Relaxed surfaces of IrBH (P4/nmm)

Miller indices refer to the conventional cell with roughly a = 3.9 Å, c = 4.7 Å. A slab's termination, or an adsorbate's site, needn't be the most stable one. Unless it was free, the lattice is the bulk crystal's, which may come from another functional.

A (001) slab (4 B, 4 H and 4 Ir atoms), relaxed in r2SCAN:
12
Lattice="3.7033 0 0 0 3.7033 0 0 0 24.3729" pbc="T T F"
H 0.926 0.926 7.191
B 0.926 0.926 8.39
Ir 2.778 0.926 9.511
Ir 0.926 2.778 9.511
B 2.778 2.778 10.628
H 2.778 2.778 11.829
H 0.926 0.926 12.544
B 0.926 0.926 13.745
Ir 2.778 0.926 14.862
Ir 0.926 2.778 14.862
B 2.778 2.778 15.983
H 2.778 2.778 17.182
